Relaxed crystal structures

Ni2Nb3SbO12 (Cmm2), relaxed in r2SCAN+U:
{"group": "Cmm2", "cell": {"a": 6.686, "b": 6.674, "c": 9.134}, "sites": [["Ni", "2a", 0, 0, 0], ["Ni", "2b", 0, 0.5, 0.4994], ["Sb", "2a", 0, 0, 0.3315], ["Nb", "2a", 0, 0, 0.6712], ["Nb", "2b", 0, 0.5, 0.8315], ["Nb", "2b", 0, 0.5, 0.1682], ["O", "4d", 0.3104, 0, -0.0001], ["O", "4d", 0.2976, 0, 0.325], ["O", "4d", 0.298, 0, 0.6753], ["O", "4e", 0, 0.1901, 0.4991], ["O", "4e", 0, 0.2024, 0.8253], ["O", "4e", 0, 0.1994, 0.1711]]}

NiNbSbO6 (P42nm), relaxed in r2SCAN+U:
{"group": "P4_2nm", "cell": {"a": 4.714, "c": 9.169}, "sites": [["Ni", "2a", 0, 0, 0], ["Sb", "2a", 0, 0, 0.3319], ["Nb", "2a", 0, 0, 0.6714], ["O", "4c", 0.3109, 0.3109, -0.0009], ["O", "4c", 0.2972, 0.2972, 0.3243], ["O", "4c", 0.3009, 0.3009, 0.6728]]}

Ni4TaNb3Sb4O24 (P2), relaxed in r2SCAN+U:
{"group": "P2", "cell": {"a": 4.711, "b": 9.173, "c": 9.426, "beta": 90}, "sites": [["Ni", "1a", 0, 0.0004, 0], ["Ni", "1b", 0, 0, 0.5], ["Ni", "2e", 0.4997, 0.4999, 0.2502], ["Sb", "1a", 0, 0.332, 0], ["Sb", "1b", 0, 0.3321, 0.5], ["Sb", "2e", 0.5005, 0.8319, 0.2496], ["Ta", "1a", 0, 0.6709, 0], ["Nb", "1b", 0, 0.6716, 0.5], ["Nb", "2e", 0.4999, 0.1713, 0.2501], ["O", "2e", 0.3109, 0.9992, 0.1556], ["O", "2e", 0.3107, 0.9991, 0.6556], ["O", "2e", 0.297, 0.3243, 0.1488], ["O", "2e", 0.2972, 0.3243, 0.6486], ["O", "2e", 0.3003, 0.6729, 0.1501], ["O", "2e", 0.3008, 0.6728, 0.6507], ["O", "2e", 0.1892, 0.4993, 0.4056], ["O", "2e", 0.1894, 0.4995, 0.9055], ["O", "2e", 0.2032, 0.8242, 0.3985], ["O", "2e", 0.2026, 0.8245, 0.8989], ["O", "2e", 0.1991, 0.1728, 0.4005], ["O", "2e", 0.1993, 0.173, 0.9005]]}

Ni4TaNb3Sb4O24 (P2), relaxed in r2SCAN+U:
{"group": "P2", "cell": {"a": 4.711, "b": 18.355, "c": 9.421, "beta": 90.02}, "sites": [["Ni", "1a", 0, 0.001, 0], ["Ni", "1b", 0, 0.0002, 0.5], ["Ni", "2e", 0.5011, 0.2506, 0.2504], ["Ni", "1a", 0, 0.5017, 0], ["Ni", "1b", 0, 0.5004, 0.5], ["Ni", "2e", 0.4997, 0.7506, 0.2503], ["Ta", "1a", 0, 0.1639, 0], ["Ta", "1a", 0, 0.8362, 0], ["Sb", "1b", 0, 0.168, 0.5], ["Sb", "2e", 0.5042, 0.4164, 0.2457], ["Sb", "1a", 0, 0.3339, 0], ["Sb", "1a", 0, 0.667, 0], ["Sb", "1b", 0, 0.6665, 0.5], ["Sb", "2e", 0.5003, 0.9167, 0.2494], ["Nb", "1b", 0, 0.3379, 0.5], ["Nb", "2e", 0.4953, 0.0862, 0.2538], ["Nb", "1b", 0, 0.8362, 0.5], ["Nb", "2e", 0.5004, 0.5863, 0.2502], ["O", "2e", 0.3089, 0.0005, 0.1558], ["O", "2e", 0.3116, 0.9999, 0.6545], ["O", "2e", 0.2966, 0.1617, 0.1503], ["O", "2e", 0.2983, 0.163, 0.6472], ["O", "2e", 0.3035, 0.3354, 0.1487], ["O", "2e", 0.2995, 0.3373, 0.6525], ["O", "2e", 0.1896, 0.2508, 0.4056], ["O", "2e", 0.1883, 0.2501, 0.9051], ["O", "2e", 0.2061, 0.4124, 0.3971], ["O", "2e", 0.1948, 0.4153, 0.902], ["O", "2e", 0.1962, 0.0871, 0.4014], ["O", "2e", 0.2048, 0.0887, 0.8982], ["O", "2e", 0.3143, 0.5006, 0.155], ["O", "2e", 0.3092, 0.4999, 0.6565], ["O", "2e", 0.2972, 0.6631, 0.1489], ["O", "2e", 0.2972, 0.663, 0.6483], ["O", "2e", 0.3005, 0.8372, 0.1498], ["O", "2e", 0.3009, 0.8372, 0.6509], ["O", "2e", 0.189, 0.7503, 0.4055], ["O", "2e", 0.1892, 0.7508, 0.9053], ["O", "2e", 0.2027, 0.9127, 0.3982], ["O", "2e", 0.2025, 0.9135, 0.8992], ["O", "2e", 0.1994, 0.5869, 0.4006], ["O", "2e", 0.199, 0.5879, 0.9001]]}

Ni4TaNb3Sb4O24 (P1), relaxed in r2SCAN+U:
{"group": "P1", "cell": {"a": 14.008, "b": 5.669, "c": 5.073, "alpha": 89.93, "beta": 89.96, "gamma": 90.11}, "sites": [["Ni", "1a", 0, 0.155, 0.25], ["Ni", "1a", 0.5024, 0.3531, 0.7522], ["Ni", "1a", -0.0004, 0.8559, 0.7517], ["Ni", "1a", 0.5024, 0.6528, 0.2522], ["Ta", "1a", 0.1609, 0.3266, 0.7489], ["Nb", "1a", 0.3422, 0.1822, 0.2486], ["Nb", "1a", 0.1587, 0.6838, 0.2488], ["Nb", "1a", 0.3425, 0.823, 0.7491], ["Sb", "1a", 0.842, 0.3336, 0.7383], ["Sb", "1a", 0.6602, 0.1742, 0.2388], ["Sb", "1a", 0.8417, 0.6749, 0.2383], ["Sb", "1a", 0.6601, 0.833, 0.739], ["O", "1a", 0.0955, 0.3947, 0.4236], ["O", "1a", 0.4069, 0.1118, 0.9254], ["O", "1a", 0.0954, 0.6117, 0.924], ["O", "1a", 0.4068, 0.8932, 0.4254], ["O", "1a", 0.907, 0.4002, 0.0699], ["O", "1a", 0.5947, 0.1079, 0.5706], ["O", "1a", 0.907, 0.6095, 0.57], ["O", "1a", 0.5947, 0.8988, 0.0707], ["O", "1a", 0.0788, 0.1213, 0.9109], ["O", "1a", 0.4232, 0.3839, 0.4129], ["O", "1a", 0.0783, 0.8859, 0.4117], ["O", "1a", 0.4234, 0.6214, 0.9128], ["O", "1a", 0.9191, 0.1077, 0.5757], ["O", "1a", 0.5826, 0.4002, 0.0774], ["O", "1a", 0.919, 0.9018, 0.0765], ["O", "1a", 0.5826, 0.6065, 0.5774], ["O", "1a", 0.2569, 0.1267, 0.5794], ["O", "1a", 0.2453, 0.3776, 0.0763], ["O", "1a", 0.2574, 0.8774, 0.0804], ["O", "1a", 0.2445, 0.6258, 0.5808], ["O", "1a", 0.7441, 0.1168, 0.91], ["O", "1a", 0.7576, 0.3915, 0.4101], ["O", "1a", 0.7441, 0.8914, 0.4101], ["O", "1a", 0.7575, 0.6167, 0.9101]]}

Ni4TaNb4Sb3O24 (P1), relaxed in r2SCAN+U:
{"group": "P1", "cell": {"a": 4.715, "b": 9.147, "c": 9.433, "alpha": 90.08, "beta": 90.19, "gamma": 89.94}, "sites": [["Ni", "1a", 0, 0, 0], ["Ni", "1a", -0.0095, 0.0007, 0.4991], ["Ni", "1a", 0.4967, 0.5001, 0.2491], ["Ni", "1a", 0.4935, 0.5011, 0.7503], ["Nb", "1a", -0.0172, 0.329, -0.0002], ["Nb", "1a", -0.0079, 0.3359, 0.5063], ["Ta", "1a", 0.0014, 0.6666, -0.0023], ["Nb", "1a", 0.0012, 0.6715, 0.4957], ["Nb", "1a", 0.4845, 0.1742, 0.2545], ["Sb", "1a", 0.4934, 0.167, 0.75], ["Sb", "1a", 0.5009, 0.8334, 0.2466], ["Sb", "1a", 0.4971, 0.8315, 0.7494], ["O", "1a", 0.3063, 0.0007, 0.1546], ["O", "1a", 0.6872, -0.0001, 0.8455], ["O", "1a", 0.3039, -0.0006, 0.653], ["O", "1a", 0.6868, 0.0002, 0.3438], ["O", "1a", 0.2918, 0.3253, 0.1482], ["O", "1a", 0.6912, 0.3283, 0.8482], ["O", "1a", 0.2975, 0.328, 0.6501], ["O", "1a", 0.7016, 0.3249, 0.3514], ["O", "1a", 0.2977, 0.672, 0.1495], ["O", "1a", 0.6963, 0.6726, 0.8493], ["O", "1a", 0.297, 0.6729, 0.6489], ["O", "1a", 0.6967, 0.6721, 0.3479], ["O", "1a", 0.1859, 0.5, 0.4058], ["O", "1a", 0.8061, 0.5017, 0.5945], ["O", "1a", 0.1832, 0.5008, 0.9043], ["O", "1a", 0.8057, 0.5, 0.0938], ["O", "1a", 0.2008, 0.8265, 0.3969], ["O", "1a", 0.7939, 0.825, 0.6001], ["O", "1a", 0.199, 0.8257, 0.8979], ["O", "1a", 0.7964, 0.8258, 0.0991], ["O", "1a", 0.1966, 0.1759, 0.4015], ["O", "1a", 0.7924, 0.1745, 0.6024], ["O", "1a", 0.1962, 0.175, 0.8969], ["O", "1a", 0.7922, 0.1763, 0.0993]]}

Ni4TaNb4Sb3O24 (Cmm2), relaxed in r2SCAN+U:
{"group": "Cmm2", "cell": {"a": 13.346, "b": 13.308, "c": 9.146}, "sites": [["Ni", "2a", 0, 0, 0], ["Ni", "2b", 0, 0.5, -0.0003], ["Ni", "4c", 0.25, 0.25, -0.0002], ["Ni", "4d", 0.2517, 0, 0.4999], ["Ni", "4e", 0, 0.2503, 0.5002], ["Nb", "2a", 0, 0, 0.332], ["Nb", "2a", 0, 0, 0.6682], ["Sb", "2b", 0, 0.5, 0.3314], ["Sb", "2b", 0, 0.5, 0.668], ["Sb", "4c", 0.25, 0.25, 0.3318], ["Sb", "4c", 0.25, 0.25, 0.6679], ["Nb", "4d", 0.2496, 0, 0.1681], ["Nb", "4d", 0.2497, 0, 0.8317], ["Ta", "4e", 0, 0.2507, 0.1678], ["Nb", "4e", 0, 0.2508, 0.8319], ["O", "4d", 0.1548, 0, -0.0001], ["O", "4d", 0.3441, 0, -0.0002], ["O", "8f", 0.4055, 0.2489, 0.0002], ["O", "4d", 0.1493, 0, 0.3257], ["O", "4d", 0.3514, 0, 0.3251], ["O", "8f", 0.3988, 0.2488, 0.3257], ["O", "4d", 0.1493, 0, 0.674], ["O", "4d", 0.3514, 0, 0.6745], ["O", "8f", 0.3987, 0.2488, 0.6744], ["O", "4e", 0, 0.0953, 0.4998], ["O", "4e", 0, 0.4043, 0.4998], ["O", "8f", 0.2492, 0.1541, 0.4998], ["O", "4e", 0, 0.1015, 0.1741], ["O", "4e", 0, 0.4006, 0.1719], ["O", "8f", 0.2489, 0.1502, 0.1724], ["O", "4e", 0, 0.1012, 0.8258], ["O", "4e", 0, 0.4007, 0.8278], ["O", "8f", 0.2489, 0.1502, 0.8273]]}

Ni4TaNb4Sb3O24 (P-1), relaxed in r2SCAN+U:
{"group": "P-1", "cell": {"a": 4.713, "b": 9.152, "c": 18.859, "alpha": 89.89, "beta": 89.62, "gamma": 89.9}, "sites": [["Ni", "1a", 0, 0, 0], ["Ni", "1b", 0, 0, 0.5], ["Ni", "2i", 0.0047, -0.0002, 0.2512], ["Ni", "2i", 0.5081, 0.4987, 0.1273], ["Ni", "2i", 0.5009, 0.5008, 0.3752], ["Nb", "2i", 0.0241, 0.3329, 0.0065], ["Nb", "2i", 0.52, 0.1587, 0.1305], ["Nb", "2i", 0.482, 0.8219, 0.1206], ["Nb", "2i", 0.4992, 0.8311, 0.375], ["Ta", "2i", 0.5035, 0.1676, 0.3758], ["Sb", "2i", 0.0048, 0.3327, 0.2513], ["Sb", "2i", -0.0013, 0.6694, 0.2498], ["Sb", "2i", 0.0003, 0.3319, 0.4998], ["O", "2i", 0.3119, -0.0008, 0.0789], ["O", "2i", 0.3142, 0.0012, 0.3282], ["O", "2i", 0.3114, 0, 0.5774], ["O", "2i", 0.3046, 0.0004, 0.8261], ["O", "2i", 0.3021, 0.3284, 0.0771], ["O", "2i", 0.3017, 0.3262, 0.3249], ["O", "2i", 0.2979, 0.325, 0.5739], ["O", "2i", 0.2975, 0.3248, 0.8241], ["O", "2i", 0.2953, 0.6707, 0.0748], ["O", "2i", 0.2982, 0.6757, 0.3242], ["O", "2i", 0.2974, 0.6738, 0.5741], ["O", "2i", 0.2933, 0.674, 0.823], ["O", "2i", 0.1936, 0.5008, 0.2027], ["O", "2i", 0.1912, 0.5004, 0.452], ["O", "2i", 0.1894, 0.4991, 0.7015], ["O", "2i", 0.1911, 0.4995, 0.9525], ["O", "2i", 0.2027, 0.1732, 0.2009], ["O", "2i", 0.2002, 0.1726, 0.45], ["O", "2i", 0.1975, 0.1718, 0.6994], ["O", "2i", 0.2022, 0.1742, 0.9506], ["O", "2i", 0.1993, 0.8285, 0.2003], ["O", "2i", 0.1985, 0.8275, 0.4503], ["O", "2i", 0.1956, 0.8271, 0.6991], ["O", "2i", 0.2047, 0.8248, 0.9495]]}
